Relaxed surfaces of HfIr2Mg2Au (P4/mmm)

Miller indices refer to the conventional cell with roughly a = 3.2 Å, c = 9.9 Å. A slab's termination, or an adsorbate's site, needn't be the most stable one. Unless it was free, the lattice is the bulk crystal's, which may come from another functional.

A (001) slab (4 Au, 4 Hf, 8 Ir and 8 Mg atoms), relaxed in PBEsol:
24
Lattice="3.1537 0 0 0 6.3075 0 0 0 34.7617" pbc="T T F"
Au 1.577 4.731 7.64
Mg 0 0.035 9.173
Mg 0 3.118 9.173
Ir 1.577 1.577 10.825
Ir 1.577 4.731 10.817
Hf 0 3.164 12.433
Hf 0 6.298 12.433
Ir 1.577 1.577 14.027
Ir 1.577 4.731 14.065
Mg 0 0.006 15.68
Mg 0 3.148 15.68
Au 1.577 1.577 17.375
Au 1.577 4.731 17.387
Mg 0 3.16 19.081
Mg 0 6.302 19.081
Ir 1.577 1.577 20.696
Ir 1.577 4.731 20.735
Hf 0 0.01 22.328
Hf 0 3.144 22.328
Ir 1.577 1.577 23.945
Ir 1.577 4.731 23.937
Mg 0 3.189 25.589
Mg 0 6.272 25.589
Au 1.577 1.577 27.121

A (001) slab (2 Au, 2 Hf, 4 Ir and 4 Mg atoms), relaxed in PBEsol with the first 6 atoms held:
12
Lattice="3.1537 0 0 0 3.1537 0 0 0 33.0629" pbc="T T F"
Hf 0 0 12.44
Ir 1.577 1.577 14.049
Mg 0 0 15.682
Au 1.577 1.577 17.381
Mg 0 0 19.08
Ir 1.577 1.577 20.713
Au 1.577 1.577 7.574
Mg 0 0 9.149
Ir 1.577 1.577 10.841
Hf 0 0 22.307
Ir 1.577 1.577 23.937
Mg 0 0 25.497

A (103) slab (5 Au, 5 Hf, 10 Ir and 10 Mg atoms), relaxed in PBEsol:
30
Lattice="3.1537 0 0 0 13.6801 0 0 0 24.1835" pbc="T T F"
Mg 0 2.517 7.247
Mg 0 7.366 7.496
Au 1.577 4.961 7.61
Hf 0 11.908 7.608
Ir 1.577 9.673 7.729
Ir 1.577 0.325 7.779
Au 1.577 2.668 9.706
Mg 0 4.956 9.821
Hf 0 9.502 9.837
Mg 0 0.35 9.87
Ir 1.577 7.208 9.852
Ir 1.577 11.784 9.89
Mg 0 2.626 12.034
Au 1.577 0.297 12.092
Ir 1.577 4.87 12.066
Hf 0 7.137 12.092
Ir 1.577 9.403 12.118
Mg 0 11.647 12.149
Mg 0 0.243 14.314
Ir 1.577 2.49 14.293
Hf 0 4.772 14.347
Ir 1.577 7.065 14.331
Mg 0 9.317 14.362
Au 1.577 11.605 14.478
Ir 1.577 0.268 16.405
Ir 1.577 4.6 16.454
Hf 0 2.366 16.575
Au 1.577 9.312 16.573
Mg 0 6.908 16.688
Mg 0 11.756 16.937
